Relaxed point defects in NbSeOF7 (Pnma)

Each is one defect in a periodic cell, named by the atoms that it adds and removes. Nearby atoms may have rearranged, and its site needn't be the most stable one. Unless it was free, the lattice is the bulk crystal's, which may come from another functional.

F in place of one Se atom (F57Nb8O8Se7, charge +1), loosely relaxed in r2SCAN+rVV10:
80
Lattice="0 7.7629 -6.9472 0 7.7629 6.9472 10.9213 0 0" pbc="T T T"
F 4.328 7.014 -5.515
F 1.537 7.801 -5.516
Se 5.471 5.757 -5.138
Nb 7.322 9.671 -4.983
F 9.813 7.055 -4.787
F 6.924 7.887 -4.448
F 0.13 9.74 -4.391
F 3.022 9.75 -4.198
F 2.542 5.518 -3.546
O 5.273 5.691 -3.514
F 8.351 9.825 -3.421
O 5.734 10.246 -2.982
F 8.05 5.733 -2.818
F 10.854 5.74 -2.593
F 6.251 11.388 -2.485
F 3.74 7.615 -2.247
F 1.12 8.519 -2.19
F 3.662 11.777 -2.202
F 1.169 3.206 -2.13
F 3.981 3.79 -2.057
Nb 3.702 5.735 -2.056
F 1.06 11.031 -2.136
Se 10.894 9.739 -1.751
Se 5.398 1.952 -1.668
F 5.94 8.972 -1.655
Nb 9.315 5.809 -1.452
F 9.487 7.74 -1.541
Nb 9.244 13.622 -1.395
F 9.268 11.684 -1.322
F 9.373 3.898 -1.228
F 6.512 3.187 -1.137
F 6.817 7.883 -1.127
F 5.248 13.557 -0.907
F 5.194 5.78 -0.831
F 2.398 5.68 -0.72
F 2.443 13.792 -0.668
O 0.245 1.929 -0.117
F 7.985 6.047 -0.08
O 0.151 9.706 -0.117
F 2.859 9.678 -0.126
F 2.96 1.944 -0.005
O 10.695 5.872 0.124
O 10.72 13.596 0.093
F 8.005 13.744 0.051
F 8.499 1.661 0.574
F 8.399 9.62 0.669
F 5.585 9.694 0.982
F 5.594 1.899 1.209
F 1.504 7.791 1.313
F 1.539 11.629 1.266
F 4.38 12.266 1.337
Nb 1.707 1.959 1.428
F 1.524 3.879 1.372
F 4.334 4.542 1.397
F 4.313 7.07 1.372
Nb 1.731 9.711 1.377
Se 0.017 5.854 1.749
Se 0.033 13.571 1.718
Se 5.451 5.829 1.752
F 7.135 3.815 1.952
F 9.809 4.588 2.134
Nb 7.147 9.673 2.05
F 7.049 11.604 2.086
F 9.834 12.308 2.115
F 9.817 7.099 2.182
F 6.96 7.753 2.163
F 0.211 9.732 2.569
F 3.03 9.702 2.714
O 5.267 5.844 3.389
F 2.548 6.065 3.404
F 8.366 9.677 3.52
O 5.711 9.748 3.676
F 7.959 5.827 4.187
F 10.766 5.785 4.369
F 4.02 7.819 4.815
F 1.169 8.456 4.787
Nb 3.696 5.895 4.909
Se 0.042 9.708 5.198
F 9.43 7.779 5.517
F 6.505 8.457 5.764

F in place of one Se atom (F57Nb8O8Se7, charge -1), loosely relaxed in r2SCAN+rVV10:
80
Lattice="0 7.7629 -6.9472 0 7.7629 6.9472 10.9213 0 0" pbc="T T T"
F 1.424 7.723 -5.707
F 4.329 7.157 -5.553
Se 5.543 5.991 -5.122
F 9.808 6.972 -4.823
F 6.768 8.079 -4.528
F 0.049 9.653 -4.386
Nb 7.192 9.995 -4.319
O 5.206 10.119 -4.161
F 2.758 9.477 -4.136
F 2.548 5.739 -3.588
O 5.281 5.907 -3.507
F 8.615 9.327 -3.227
F 8.046 5.871 -2.8
F 7.037 11.153 -2.788
F 10.814 5.779 -2.561
F 3.929 3.86 -2.233
F 1.115 10.966 -2.155
F 1.083 3.191 -2.141
Nb 3.715 5.804 -2.085
F 3.743 7.685 -2.08
F 1.119 8.443 -2.097
F 3.97 11.661 -2.07
Se 5.412 1.95 -1.741
F 6.113 9.062 -1.686
Se 10.917 9.708 -1.705
F 9.338 3.869 -1.37
Nb 9.276 5.796 -1.397
F 9.381 11.685 -1.427
Nb 9.25 13.603 -1.392
F 6.5 3.236 -1.303
F 9.527 7.701 -1.234
F 6.702 7.904 -1.12
F 5.203 5.734 -0.864
F 5.421 13.639 -0.885
F 2.404 5.644 -0.757
F 2.617 13.636 -0.683
O 0.108 1.985 -0.11
F 2.93 9.632 -0.065
O 0.218 9.755 -0.08
F 2.833 1.961 -0.03
F 7.96 5.892 -0.033
O 10.707 5.669 0.145
O 10.759 13.486 0.09
F 8.045 13.565 0.07
F 8.376 9.834 0.639
F 5.57 9.831 0.965
F 8.285 2.027 1.079
F 4.245 4.641 1.347
F 1.499 7.725 1.281
F 4.516 12.439 1.345
Nb 1.571 1.885 1.395
F 5.136 2.002 1.367
F 4.335 7.136 1.39
Nb 1.738 9.644 1.386
F 1.628 11.572 1.384
F 1.515 3.819 1.463
F 6.959 3.995 1.713
Se 5.459 5.831 1.71
Se 0.048 13.512 1.718
Se 0.012 5.774 1.765
F 7.052 7.845 2.025
Nb 7.127 9.775 2.034
F 9.811 7.057 2.098
F 9.871 12.228 2.139
F 9.796 4.542 2.238
F 7.048 11.703 2.192
F 0.207 9.644 2.574
F 2.984 9.585 2.776
O 5.326 5.811 3.349
F 2.6 5.887 3.49
F 8.374 9.716 3.484
O 5.682 9.678 3.596
F 8.005 6.004 4.177
F 10.784 5.877 4.382
F 4.04 7.748 4.838
Nb 3.893 5.78 4.889
F 1.112 8.439 4.87
Se 10.873 9.691 5.202
F 9.44 7.761 5.699
F 6.554 8.509 5.734

F in place of one Se atom (F57Nb8O8Se7, charge -3), loosely relaxed in r2SCAN+rVV10:
80
Lattice="0 7.7629 -6.9472 0 7.7629 6.9472 10.9213 0 0" pbc="T T T"
F 4.463 6.953 -5.686
F 1.565 7.782 -5.635
F 7.113 7.775 -4.902
F 9.91 7.082 -4.782
Nb 7.056 9.726 -4.766
F 0.084 9.736 -4.559
F 2.912 9.785 -4.323
O 5.238 5.825 -3.576
F 2.503 5.682 -3.543
O 5.646 9.644 -3.377
F 8.281 9.765 -3.284
F 7.937 5.734 -2.808
F 10.731 5.717 -2.596
F 3.626 7.858 -2.415
F 0.93 8.372 -2.409
F 1.02 10.894 -2.315
F 3.806 11.575 -2.304
F 1.094 3.185 -2.227
Nb 3.782 5.995 -2.132
F 5.98 9.446 -2.024
F 3.857 4.073 -1.853
Se 10.819 9.651 -1.829
Se 5.435 1.978 -1.594
F 9.344 7.666 -1.452
F 9.418 3.832 -1.369
Nb 9.189 5.751 -1.432
Nb 9.234 13.585 -1.418
F 9.47 11.685 -1.278
F 6.626 3.257 -1.219
F 5.282 6.214 -0.959
F 5.373 13.323 -0.932
F 2.467 6.075 -0.768
F 2.536 13.362 -0.741
O 0.298 9.574 -0.257
O 0.163 1.87 -0.249
F 2.832 1.935 -0.195
F 2.938 9.62 -0.159
F 8.012 5.689 0.034
F 6.948 8.352 0.045
F 7.083 11.042 0.002
O 10.7 5.839 0.067
F 8.081 13.707 0.064
O 10.775 13.701 0.05
F 8.921 9.599 0.819
F 8.516 1.943 0.925
F 5.474 1.991 1.086
F 1.513 11.595 1.145
F 1.5 3.883 1.179
F 5.181 9.751 1.205
Nb 1.646 1.954 1.272
F 4.466 4.817 1.267
F 1.523 7.762 1.326
Nb 1.747 9.683 1.287
Nb 7.079 9.725 1.427
F 4.264 12.274 1.387
F 4.301 7.257 1.451
Se 0.036 5.832 1.685
Se 0.085 13.589 1.669
Se 5.575 6.127 1.771
Se 5.548 13.381 1.754
F 7.076 3.913 2.049
F 9.849 12.339 2.012
F 9.86 4.554 2.117
F 9.817 7.063 2.134
F 6.631 11.669 2.315
F 6.694 7.81 2.388
F 0.208 9.738 2.464
F 2.916 9.744 2.724
F 8.059 9.792 3.1
F 2.557 5.909 3.434
O 5.288 5.887 3.388
O 5.421 9.724 3.767
F 7.974 5.718 4.163
F 10.771 5.797 4.355
F 1.092 8.425 4.655
Nb 3.85 5.693 4.844
F 3.868 7.619 5.094
Se 10.88 9.678 5.071
F 9.399 7.747 5.438
F 6.634 8.475 5.749

F in place of one Se atom (F57Nb8O8Se7, charge -2, atomic moments summing to 0.9 μB), loosely relaxed in r2SCAN+rVV10:
80
Lattice="0 7.7629 -6.9472 0 7.7629 6.9472 10.9213 0 0" pbc="T T T"
F 4.447 6.933 -5.639
F 1.527 7.778 -5.585
Nb 7.257 9.735 -4.919
F 9.859 7.076 -4.781
F 7.068 7.849 -4.657
F 0.031 9.734 -4.546
F 2.882 9.794 -4.308
O 5.237 5.69 -3.596
F 2.507 5.626 -3.54
O 5.542 9.751 -3.265
F 8.271 9.788 -3.328
F 7.926 5.733 -2.781
F 10.731 5.717 -2.6
F 3.764 7.805 -2.474
F 1.018 8.392 -2.38
F 3.848 11.625 -2.356
F 1.068 10.912 -2.306
F 1.106 3.178 -2.21
Nb 3.784 5.93 -2.138
F 5.972 9.589 -1.995
F 3.854 4.024 -1.804
Se 10.882 9.658 -1.816
Se 5.411 1.975 -1.547
F 9.344 7.678 -1.49
F 9.434 3.841 -1.354
Nb 9.2 5.766 -1.423
Nb 9.234 13.575 -1.406
F 9.474 11.675 -1.284
F 6.604 3.239 -1.078
F 5.304 6.14 -0.981
F 5.362 13.361 -0.957
F 2.481 6.095 -0.782
F 2.523 13.394 -0.769
O 0.166 1.845 -0.254
O 0.32 9.595 -0.237
F 2.839 1.901 -0.144
F 6.866 8.358 -0.077
F 2.95 9.654 -0.136
F 7.065 10.98 -0.131
F 8.032 5.672 0.059
O 10.711 5.873 0.069
F 8.068 13.735 0.075
O 10.758 13.688 0.069
F 8.536 1.937 0.694
F 8.899 9.492 0.726
F 1.471 3.872 1.181
F 5.181 9.735 1.218
F 1.503 11.615 1.18
Nb 1.611 1.945 1.286
F 5.53 1.954 1.251
F 4.483 4.789 1.277
Nb 1.764 9.703 1.316
F 4.251 12.232 1.31
F 4.262 7.252 1.377
F 1.538 7.783 1.356
Nb 7.086 9.705 1.363
Se 0.031 5.856 1.69
Se 5.545 6.154 1.734
Se 5.523 13.326 1.726
Se 0.049 13.574 1.692
F 9.806 12.334 2.022
F 9.839 4.569 2.099
F 9.809 7.077 2.138
F 7.052 3.864 2.194
F 6.676 11.635 2.186
F 6.707 7.836 2.297
F 0.207 9.749 2.469
F 2.928 9.774 2.759
F 8.075 9.791 3.021
F 2.55 5.953 3.413
O 5.276 5.963 3.357
O 5.479 9.746 3.827
F 7.953 5.673 4.195
F 10.756 5.805 4.351
F 1.093 8.416 4.646
Nb 3.833 5.752 4.825
F 3.876 7.668 5.087
Se 10.89 9.672 5.059
F 9.384 7.74 5.433
F 6.6 8.47 5.865

O in place of one F atom (F55Nb8O9Se8, charge -1), loosely relaxed in r2SCAN+rVV10:
80
Lattice="0 7.7629 -6.9472 0 7.7629 6.9472 10.9213 0 0" pbc="T T T"
F 4.352 7.069 -5.592
O 1.291 7.736 -5.577
Se 5.495 5.819 -5.196
Se 0.106 6.041 -5.235
Nb 7.124 9.698 -4.855
F 9.792 7.187 -4.788
F 6.976 7.773 -4.806
F 0.082 9.78 -4.261
F 2.893 9.655 -4.163
O 5.293 5.813 -3.568
F 2.58 5.819 -3.528
O 5.627 9.703 -3.363
F 8.332 9.696 -3.397
F 7.994 5.907 -2.749
F 10.823 5.882 -2.558
F 1.133 3.219 -2.146
F 3.936 3.891 -2.134
Nb 3.793 5.815 -2.075
F 3.949 7.738 -2.124
F 1.143 8.454 -2.136
F 1.167 10.977 -2.1
F 3.94 11.663 -2.125
Se 10.899 1.967 -1.751
Se 0.016 9.724 -1.754
Se 5.429 9.701 -1.736
F 9.314 3.908 -1.469
Nb 9.293 5.838 -1.395
Nb 9.318 13.592 -1.373
F 6.548 3.192 -1.323
F 9.417 7.769 -1.317
F 6.565 8.445 -1.335
F 6.562 10.96 -1.339
F 9.434 11.653 -1.309
F 5.322 5.811 -0.899
F 5.304 13.595 -0.894
F 2.526 5.829 -0.707
F 2.51 13.583 -0.722
O 0.088 1.995 -0.13
F 2.938 9.646 -0.062
O 0.207 9.695 -0.12
F 2.854 1.952 0.002
F 8.037 5.842 0.041
F 8.013 13.603 0.017
O 10.75 5.688 0.073
O 10.742 13.734 0.068
F 8.382 1.929 0.717
F 8.417 9.7 0.73
F 5.594 1.932 0.922
F 5.622 9.701 0.918
F 4.373 7.085 1.347
F 1.563 7.755 1.32
F 1.617 11.603 1.295
Nb 1.575 1.758 1.43
F 1.363 3.832 1.358
F 4.358 4.571 1.356
Nb 1.676 9.683 1.372
F 4.371 12.316 1.352
Se 0.063 5.636 1.708
Se 5.496 5.82 1.753
F 6.98 3.861 2.135
F 9.767 4.467 2.112
F 9.873 6.949 2.085
F 6.997 7.78 2.146
Nb 7.15 9.706 2.096
F 6.991 11.629 2.147
F 9.856 12.486 2.057
F 0.147 9.696 2.537
F 2.948 9.673 2.752
F 2.577 5.83 3.409
O 5.292 5.826 3.381
F 8.36 9.705 3.549
O 5.645 9.7 3.589
F 8.015 5.762 4.211
F 10.809 5.758 4.343
F 3.93 7.749 4.815
F 1.128 8.462 4.842
Nb 3.785 5.824 4.865
Se 5.418 9.697 5.214
F 9.355 7.762 5.465
F 6.548 8.439 5.624

O in place of one Nb atom (F56Nb7O9Se8, charge -1, atomic moments summing to 1.9 μB), loosely relaxed in r2SCAN+rVV10:
80
Lattice="0 7.7629 -6.9472 0 7.7629 6.9472 10.9213 0 0" pbc="T T T"
F 4.323 6.989 -5.558
F 1.223 7.363 -5.491
Se 0.096 5.927 -5.273
F 9.766 7.085 -4.946
F 6.903 7.774 -4.864
Nb 7.036 9.7 -4.892
F 2.897 9.743 -4.481
O 5.295 5.726 -3.558
F 10.774 9.792 -3.555
F 2.586 5.688 -3.539
O 5.496 9.711 -3.413
F 8.164 9.709 -3.385
F 8.033 6.142 -2.836
F 10.854 5.988 -2.645
F 3.93 7.706 -2.207
F 3.934 11.699 -2.173
Nb 3.779 5.783 -2.08
F 1.309 8.456 -2.059
F 1.123 3.217 -2.038
F 3.928 3.856 -2.035
F 1.332 10.975 -1.956
Se 5.393 9.704 -1.771
Se 0.177 9.716 -1.745
Se 10.871 1.954 -1.602
F 9.237 4.116 -1.492
Nb 9.324 6.018 -1.477
F 9.564 7.989 -1.535
F 9.6 11.412 -1.456
F 6.597 3.214 -1.357
F 6.538 8.445 -1.429
F 6.54 10.957 -1.415
Nb 9.353 13.397 -1.429
F 5.297 5.823 -0.89
F 5.323 13.593 -0.889
F 2.505 5.858 -0.722
F 2.53 13.552 -0.698
F 8.028 6.211 -0.094
O 0.244 9.65 -0.073
F 8.04 13.223 -0.059
O 0.015 1.983 -0.011
O 10.724 5.902 0.021
F 2.965 9.609 0.007
O 10.754 13.539 0.017
F 2.803 1.968 0.264
F 8.308 1.933 0.702
F 8.475 9.675 0.694
F 5.507 1.931 0.874
F 5.696 9.689 0.883
F 4.381 7.147 1.341
F 1.662 11.575 1.344
F 4.402 12.24 1.339
O 1.973 2.026 1.392
F 4.313 4.636 1.379
F 1.596 7.73 1.401
F 1.198 4.338 1.529
Nb 1.71 9.659 1.454
Se 10.919 5.735 1.668
Se 5.483 5.867 1.753
Se 5.496 13.525 1.759
F 9.681 4.56 1.953
F 6.9 3.865 2.062
F 9.729 7.046 2.076
Nb 7.222 9.693 2.069
F 7.036 11.609 2.148
F 9.791 12.379 2.051
F 7.021 7.778 2.171
F 0.154 9.687 2.553
F 2.976 9.652 2.834
O 5.29 5.894 3.385
F 2.58 5.956 3.441
F 8.402 9.699 3.54
O 5.677 9.711 3.554
F 8.042 5.454 4.172
F 10.818 5.624 4.251
Nb 3.793 5.863 4.883
F 3.947 7.789 4.922
F 1.12 8.439 4.938
Se 5.479 9.712 5.179
F 9.246 7.533 5.441
F 6.609 8.459 5.594

O in place of one Nb atom (F56Nb7O9Se8, charge -3), loosely relaxed in r2SCAN+rVV10:
80
Lattice="0 7.7629 -6.9472 0 7.7629 6.9472 10.9213 0 0" pbc="T T T"
F 4.35 7.018 -5.588
F 1.14 7.152 -5.503
Se 0.003 5.785 -5.162
Nb 7.142 9.691 -4.856
F 9.714 6.999 -4.805
F 6.949 7.774 -4.783
F 3.19 9.709 -4.482
F 0.156 9.712 -3.872
F 2.562 5.712 -3.552
O 5.265 5.752 -3.57
O 5.598 9.698 -3.378
F 8.309 9.699 -3.38
F 7.936 5.875 -2.695
F 10.765 5.857 -2.55
F 3.94 7.714 -2.219
F 1.229 8.4 -2.174
F 1.236 11.007 -2.169
F 3.936 11.68 -2.21
F 3.955 3.878 -2.058
Nb 3.742 5.794 -2.088
F 1.253 3.225 -2.013
Se 0.082 9.707 -2.046
Se 5.402 9.698 -1.747
Se 0.076 1.942 -1.616
F 9.286 7.825 -1.477
F 9.28 11.591 -1.461
F 6.535 8.438 -1.359
F 6.531 10.964 -1.364
F 6.579 3.194 -1.329
F 9.285 3.959 -1.347
Nb 9.267 5.891 -1.332
Nb 9.263 13.526 -1.336
F 5.261 5.839 -0.898
F 5.253 13.565 -0.896
F 2.449 13.53 -0.76
F 2.457 5.87 -0.749
O 0.431 9.703 -0.263
F 3.12 9.699 -0.072
O 0.143 1.931 -0.027
F 7.887 5.9 0.011
F 7.881 13.528 0.004
O 10.611 5.992 0.114
O 10.604 13.449 0.118
F 2.992 1.996 0.25
F 8.397 1.924 0.725
F 8.527 9.693 0.716
F 5.632 1.918 0.889
F 5.754 9.691 0.878
Nb 1.656 9.712 1.223
F 4.358 4.605 1.343
F 4.403 7.121 1.316
F 1.684 7.765 1.28
F 1.686 11.657 1.256
F 4.404 12.265 1.32
O 2.196 1.963 1.441
F 1.127 4.497 1.422
Se 0.002 5.869 1.779
Se 5.504 5.852 1.751
Se 5.502 13.537 1.755
F 6.949 3.846 2.145
F 9.703 4.657 2.11
F 9.589 7.149 2.075
Nb 7.269 9.694 2.081
F 9.583 12.274 2.069
F 6.969 7.797 2.181
F 6.974 11.592 2.167
F 0.244 9.724 2.533
F 3.018 9.719 2.595
F 2.565 5.919 3.385
O 5.264 5.867 3.372
O 5.688 9.7 3.567
F 8.403 9.703 3.583
F 7.933 5.768 4.246
F 10.761 5.773 4.391
Nb 3.74 5.837 4.853
F 3.955 7.754 4.879
F 1.254 8.431 4.906
Se 5.461 9.696 5.18
F 9.287 7.694 5.573
F 6.581 8.435 5.616

O in place of one Nb atom (F56Nb7O9Se8, charge -2, atomic moments summing to 0.9 μB), loosely relaxed in r2SCAN+rVV10:
80
Lattice="0 7.7629 -6.9472 0 7.7629 6.9472 10.9213 0 0" pbc="T T T"
F 4.335 7.007 -5.565
F 1.25 7.32 -5.438
Se 0.084 5.924 -5.254
Nb 7.092 9.696 -4.86
F 9.794 7.106 -4.837
F 6.928 7.775 -4.792
F 2.927 9.686 -4.449
F 0.145 9.78 -3.849
O 5.274 5.737 -3.558
F 2.558 5.704 -3.527
O 5.541 9.706 -3.389
F 8.262 9.703 -3.381
F 7.954 5.935 -2.78
F 10.776 5.849 -2.605
F 3.928 7.715 -2.219
F 1.202 8.399 -2.183
F 3.928 11.688 -2.182
Nb 3.755 5.796 -2.077
F 1.232 11.001 -2.095
F 1.247 3.239 -1.99
F 3.952 3.875 -2.041
Se 0.067 9.709 -2.014
Se 5.392 9.705 -1.75
Se 0.063 1.968 -1.611
F 9.255 3.925 -1.492
F 6.584 3.211 -1.354
Nb 9.258 5.846 -1.424
F 9.344 7.771 -1.376
F 6.536 8.446 -1.392
F 6.539 10.963 -1.395
F 9.382 11.647 -1.367
Nb 9.303 13.577 -1.393
F 5.279 5.848 -0.888
F 5.3 13.563 -0.88
F 2.492 5.857 -0.712
F 2.509 13.546 -0.687
O 0.398 9.649 -0.238
O 0.064 2.017 -0.014
F 7.967 5.816 -0.01
O 10.701 5.767 0.043
F 3.07 9.575 -0.005
F 7.972 13.62 -0.018
O 10.719 13.662 0.035
F 2.845 1.926 0.299
F 8.338 1.927 0.712
F 8.533 9.689 0.716
F 5.573 1.928 0.893
F 5.745 9.7 0.867
F 4.384 7.13 1.34
F 1.517 7.672 1.35
Nb 1.6 9.647 1.268
F 1.626 11.589 1.311
F 4.399 12.252 1.339
O 2.006 2.06 1.433
F 4.332 4.613 1.374
F 1.25 4.397 1.601
Se 0.007 5.751 1.689
Se 5.484 5.859 1.764
Se 5.494 13.53 1.764
F 9.703 7.056 2.004
F 9.714 12.393 1.964
F 6.931 3.856 2.135
F 9.727 4.568 2.094
F 7.033 7.786 2.146
Nb 7.255 9.701 2.067
F 7.04 11.615 2.137
F 2.944 9.602 2.648
F 0.185 9.669 2.577
O 5.27 5.883 3.39
F 2.56 5.947 3.451
O 5.69 9.71 3.545
F 8.411 9.701 3.553
F 7.982 5.716 4.196
F 10.773 5.792 4.283
Nb 3.766 5.849 4.892
F 3.965 7.767 4.927
F 1.259 8.457 5.014
Se 5.47 9.708 5.163
F 9.303 7.738 5.43
F 6.596 8.454 5.593

O in place of one Se atom (F56Nb8O9Se7, charge -2), loosely relaxed in r2SCAN+rVV10:
80
Lattice="0 7.7629 -6.9472 0 7.7629 6.9472 10.9213 0 0" pbc="T T T"
F 4.299 7.102 -5.507
F 1.64 7.807 -5.375
Se 5.465 5.851 -5.175
F 9.82 7.058 -4.804
Nb 7.085 9.722 -4.777
F 6.873 7.794 -4.7
F 0.27 9.86 -4.306
F 3.079 9.916 -4.332
O 5.252 5.746 -3.553
F 8.566 9.717 -3.553
F 2.506 5.565 -3.525
O 6.065 9.826 -3.035
F 7.955 5.665 -2.804
F 10.752 5.667 -2.577
F 3.744 7.722 -2.394
F 1.031 8.368 -2.178
F 0.945 2.957 -2.06
Nb 3.724 5.866 -2.093
F 3.928 3.913 -2.001
F 1.251 10.838 -1.958
F 3.954 11.704 -1.984
O 6.509 9.716 -1.818
F 7.553 12.199 -1.833
Se 5.426 1.987 -1.723
Se 10.901 9.684 -1.692
F 9.349 7.679 -1.484
F 6.494 8.224 -1.457
Nb 8.991 13.429 -1.472
Nb 9.217 5.756 -1.429
F 6.545 3.255 -1.298
F 9.326 3.839 -1.23
F 9.741 11.604 -1.093
F 5.218 5.918 -0.876
F 5.33 13.718 -0.839
F 2.446 5.915 -0.725
F 2.547 13.701 -0.645
F 2.872 1.861 -0.133
O 0.148 9.472 -0.067
O 0.16 1.686 -0.025
F 7.967 5.844 0.005
F 2.847 9.404 -0.003
O 10.729 13.644 0.002
O 10.699 5.856 0.073
F 8.056 13.759 0.164
F 8.285 9.732 0.623
F 8.4 1.897 0.803
F 5.555 1.923 0.953
F 5.456 9.816 0.976
F 1.478 3.866 1.135
F 1.531 11.488 1.235
F 4.338 12.37 1.306
Nb 1.701 1.954 1.363
F 4.291 4.58 1.355
F 4.261 7.081 1.429
Nb 1.623 9.577 1.422
F 1.492 7.636 1.522
Se 10.913 13.56 1.603
Se 10.833 5.786 1.711
Se 5.431 5.836 1.759
F 9.643 4.545 1.982
F 6.884 7.826 2.04
Nb 7.035 9.75 2.012
F 9.769 12.296 2.009
F 6.911 3.897 2.073
F 9.747 7.087 2.064
F 6.984 11.689 2.067
F 0.073 9.619 2.566
F 2.878 9.669 2.811
O 5.27 5.796 3.389
F 8.292 9.736 3.449
F 2.533 5.802 3.509
O 5.614 9.795 3.595
F 8.072 6.495 4.025
F 10.534 5.656 4.27
F 3.968 7.764 4.772
F 0.982 8.235 4.802
Nb 3.809 5.818 4.923
Se 10.745 9.429 5.308
F 6.592 8.515 5.589
F 9.431 7.668 5.706

O in place of one Se atom (F56Nb8O9Se7, charge -1, atomic moments summing to 0.8 μB), loosely relaxed in r2SCAN+rVV10:
80
Lattice="0 7.7629 -6.9472 0 7.7629 6.9472 10.9213 0 0" pbc="T T T"
F 4.344 7.105 -5.484
F 1.646 7.796 -5.346
Se 5.467 5.807 -5.171
Nb 7.352 9.681 -4.997
F 9.819 7.082 -4.8
F 7.025 7.864 -4.561
F 0.181 9.823 -4.354
F 3.02 9.922 -4.262
F 2.516 5.591 -3.554
O 5.261 5.697 -3.553
F 8.416 9.77 -3.451
O 5.735 9.89 -2.931
F 7.972 5.632 -2.813
F 10.774 5.66 -2.591
F 3.793 7.726 -2.427
F 1.051 8.366 -2.197
F 1.045 2.927 -2.074
Nb 3.703 5.872 -2.098
F 3.894 3.919 -2.008
F 1.272 10.834 -1.978
F 3.924 11.735 -1.961
Se 5.343 1.999 -1.761
O 6.109 9.797 -1.795
F 7.545 12.163 -1.751
Se 0.01 9.68 -1.69
F 9.327 7.662 -1.515
Nb 8.993 13.422 -1.468
Nb 9.241 5.734 -1.443
F 6.47 8.288 -1.429
F 6.449 3.242 -1.203
F 9.372 3.817 -1.237
F 9.759 11.608 -1.084
F 5.203 5.929 -0.888
F 5.301 13.746 -0.852
F 2.426 5.942 -0.737
F 2.524 13.771 -0.628
O 0.216 1.647 -0.066
F 2.936 1.852 -0.053
O 0.181 9.462 -0.071
F 7.973 5.796 -0.017
F 2.886 9.415 0.015
O 10.716 13.671 0.001
O 10.701 5.872 0.07
F 8.05 13.849 0.148
F 8.499 1.843 0.517
F 8.325 9.701 0.615
F 5.511 9.813 0.946
F 1.457 3.849 1.147
F 5.618 1.886 1.201
F 1.53 11.49 1.227
F 4.318 4.564 1.345
F 4.332 12.356 1.278
Nb 1.689 1.942 1.382
F 4.244 7.081 1.41
Nb 1.65 9.584 1.432
F 1.497 7.646 1.528
Se 10.907 13.568 1.6
Se 10.83 5.794 1.708
Se 5.416 5.855 1.763
F 9.641 4.536 1.963
Nb 7.081 9.745 2.007
F 7.008 11.682 2.033
F 9.748 12.318 1.996
F 9.733 7.082 2.067
F 6.871 7.829 2.064
F 7.037 3.783 2.158
F 0.095 9.629 2.574
F 2.902 9.682 2.82
O 5.25 5.792 3.388
F 2.512 5.803 3.506
F 8.306 9.739 3.462
O 5.629 9.838 3.582
F 8.045 6.427 4.019
F 10.522 5.637 4.259
F 3.951 7.788 4.715
F 1.057 8.201 4.769
Nb 3.766 5.855 4.932
Se 10.831 9.406 5.257
F 9.452 7.668 5.629
F 6.497 8.528 5.635

O in place of one Se atom (F56Nb8O9Se7, charge -3, atomic moments summing to 0.8 μB), loosely relaxed in r2SCAN+rVV10:
80
Lattice="0 7.7629 -6.9472 0 7.7629 6.9472 10.9213 0 0" pbc="T T T"
F 4.289 7.067 -5.454
F 1.588 7.795 -5.412
Se 5.468 5.813 -5.172
F 9.678 7.111 -4.806
F 6.832 7.743 -4.674
Nb 7.028 9.685 -4.7
F 0.254 9.8 -4.273
F 3.064 9.83 -4.323
O 5.24 5.632 -3.557
F 2.477 5.576 -3.518
F 8.517 9.731 -3.475
O 5.932 9.701 -3.059
F 8.093 5.039 -2.988
F 10.547 5.792 -2.63
F 3.832 7.658 -2.366
Nb 3.719 5.8 -2.093
F 1.155 8.428 -2.098
F 0.908 3.145 -2.014
F 3.879 3.85 -2.019
F 1.218 10.882 -2
F 3.972 11.73 -2.022
F 7.453 7.048 -1.857
Se 5.454 1.958 -1.751
O 5.91 9.552 -1.796
F 7.549 12.309 -1.792
Se 0.004 9.668 -1.662
Se 10.672 1.887 -1.606
Nb 8.947 5.872 -1.502
Nb 9.012 13.53 -1.472
F 6.553 3.235 -1.336
F 9.672 7.727 -1.258
F 9.331 3.918 -1.164
F 9.769 11.724 -1.114
F 5.188 5.812 -0.847
F 5.296 13.773 -0.829
F 2.441 5.872 -0.726
F 2.53 13.714 -0.68
F 2.847 1.837 -0.12
O 0.117 1.849 0.009
O 10.686 5.776 0.013
O 0.206 9.605 -0.028
O 10.716 13.778 0.039
F 2.89 9.647 0.059
F 8.051 13.895 0.148
F 8.024 5.656 0.174
F 8.296 9.664 0.567
F 5.596 1.904 0.884
F 8.361 1.873 0.895
F 5.448 9.669 0.946
F 1.572 3.877 1.251
F 1.521 11.651 1.296
F 4.339 12.348 1.257
Nb 1.668 1.955 1.373
F 4.291 4.549 1.418
F 4.31 7.042 1.387
Nb 1.637 9.731 1.469
Se 10.822 5.82 1.625
F 1.575 7.802 1.558
Se 10.814 13.634 1.651
Se 5.465 5.792 1.767
F 6.938 11.623 1.885
F 9.696 12.319 1.898
F 9.739 7.143 1.976
F 6.909 7.768 1.992
Nb 7.047 9.695 1.957
F 9.68 4.578 2.094
F 6.831 3.864 2.192
F 0.072 9.78 2.593
F 2.875 9.845 2.879
O 5.288 5.84 3.398
F 8.302 9.706 3.388
F 2.54 5.823 3.483
O 5.643 9.767 3.561
F 8.122 6.555 3.991
F 10.594 5.824 4.328
F 3.946 7.788 4.736
F 0.912 8.449 4.83
Nb 3.807 5.84 4.902
F 6.619 8.487 5.549
F 9.416 7.787 5.691
